Relaxed crystal structures

SnF2 (P212121), relaxed in r2SCAN:
{"group": "P2_12_12_1", "cell": {"a": 4.94, "b": 5.167, "c": 8.584}, "sites": [["Sn", "4a", 0.2445, 0.0005, 0.1227], ["F", "4a", 0.3964, 0.2633, 0.2842], ["F", "4a", 0.544, 0.125, 0.9698]]}

Hg2Sn3F14 (I4/m), relaxed in r2SCAN:
{"group": "I4/m", "cell": {"a": 7.81, "c": 10.945}, "sites": [["Hg", "4e", 0, 0, 0.3837], ["Sn", "2a", 0, 0, 0], ["Sn", "4c", 0, 0.5, 0], ["F", "4e", 0, 0, 0.1767], ["F", "8h", 0.082, 0.2421, 0], ["F", "16i", 0.0556, 0.3328, 0.3756]]}

AlSnF5 (C2/c), relaxed in r2SCAN:
{"group": "C2/c", "cell": {"a": 7.296, "b": 7.4, "c": 7.026, "beta": 98.84}, "sites": [["Sn", "4e", 0, 0.4491, 0.25], ["Al", "4a", 0, 0, 0], ["F", "4e", 0, 0.9272, 0.25], ["F", "8f", -0.076, 0.7747, 0.9141], ["F", "8f", 0.7637, 1.0665, 0.9856]]}

PbSnF4 (P4/nmm), relaxed in PBEsol:
{"group": "P4/nmm", "origin": 2, "cell": {"a": 4.301, "c": 10.417}, "sites": [["Pb", "2c", 0.25, 0.25, 0.122], ["Sn", "2c", 0.25, 0.25, 0.6325], ["F", "2a", 0.75, 0.25, 0], ["F", "4f", 0.75, 0.25, 0.3047], ["F", "2c", 0.25, 0.25, 0.8332]]}

Sn(BF4)F (P-1), relaxed in r2SCAN:
{"group": "P-1", "cell": {"a": 6.725, "b": 7.706, "c": 4.522, "alpha": 77.92, "beta": 106.86, "gamma": 118.69}, "sites": [["Sn", "2i", 0.0887, 0.2331, 0.2745], ["B", "2i", 0.3695, 0.69, 0.6951], ["F", "2i", 0.0939, 0.0905, 0.739], ["F", "2i", 0.339, 0.4982, 0.6764], ["F", "2i", 0.3663, 0.7111, 0.9873], ["F", "2i", 0.5904, 0.828, 0.6241], ["F", "2i", 0.1949, 0.7262, 0.4768]]}

Sn2(BF4)F3 (P3m1), relaxed in r2SCAN:
{"group": "P3m1", "cell": {"a": 5.629, "c": 6.382}, "sites": [["Sn", "1a", 0, 0, 0], ["Sn", "1b", "1/3", "2/3", 0.4228], ["B", "1c", "2/3", "1/3", 0.6634], ["F", "1c", "2/3", "1/3", 0.8828], ["F", "3d", 0.1696, 0.8304, 0.2026], ["F", "3d", 0.802, 0.198, 0.5883]]}

Sn2(BF4)F3 (C2/c), relaxed in r2SCAN:
{"group": "C2/c", "cell": {"a": 15.036, "b": 4.865, "c": 10.29, "beta": 122.12}, "sites": [["Sn", "8f", 0.1518, 0.1507, 0.0854], ["B", "4e", 0, 0.3271, 0.25], ["F", "4c", 0.25, 0.25, 0], ["F", "8f", 0.0215, 0.4904, 0.3755], ["F", "8f", 0.0875, 0.161, 0.2908], ["F", "8f", 0.205, 0.4666, 0.7]]}

PbSn(BF4)F3 (Cc), relaxed in r2SCAN:
{"group": "Cc", "cell": {"a": 15.646, "b": 4.588, "c": 10.262, "beta": 119.92}, "sites": [["Sn", "4a", 0.1518, 0.1802, 0.0854], ["Pb", "4a", 0.8457, 0.8439, 0.9015], ["B", "4a", -0.01, 0.313, 0.2386], ["F", "4a", 0.2478, 0.228, 0.0012], ["F", "4a", -0.0213, 0.473, 0.345], ["F", "4a", 0.9685, 0.4849, 0.1126], ["F", "4a", 0.0865, 0.2106, 0.3022], ["F", "4a", 0.9227, 0.0786, 0.1911], ["F", "4a", 0.1973, 0.6161, 0.1652], ["F", "4a", 0.2827, 0.1252, 0.2987]]}

PbSn(BF4)F3 (P1), relaxed in r2SCAN:
{"group": "P1", "cell": {"a": 5.189, "b": 8.465, "c": 8.514, "alpha": 116.54, "beta": 94.45, "gamma": 104.68}, "sites": [["Pb", "1a", 0, 0, 0], ["Pb", "1a", 0.4118, 0.5226, 0.0307], ["Sn", "1a", 0.3766, 0.6483, 0.6394], ["Sn", "1a", 0.8061, 0.1766, 0.6586], ["B", "1a", 0.0916, 0.8381, 0.3139], ["B", "1a", 0.7015, 0.2936, 0.2645], ["F", "1a", 0.0952, 0.7668, 0.1275], ["F", "1a", 0.0955, 0.7728, 0.7543], ["F", "1a", 0.1191, 0.1942, 0.8536], ["F", "1a", 0.1511, 0.0309, 0.3932], ["F", "1a", 0.1563, 0.43, 0.7359], ["F", "1a", 0.2843, 0.7914, 0.3923], ["F", "1a", 0.4798, 0.3365, 0.2052], ["F", "1a", 0.5946, 0.7248, 0.9056], ["F", "1a", 0.6203, 0.0974, 0.1909], ["F", "1a", 0.6415, 0.9481, 0.7716], ["F", "1a", 0.7025, 0.3704, 0.8812], ["F", "1a", 0.7669, 0.3809, 0.4506], ["F", "1a", 0.8294, 0.7554, 0.3268], ["F", "1a", 0.9267, 0.3487, 0.1985]]}
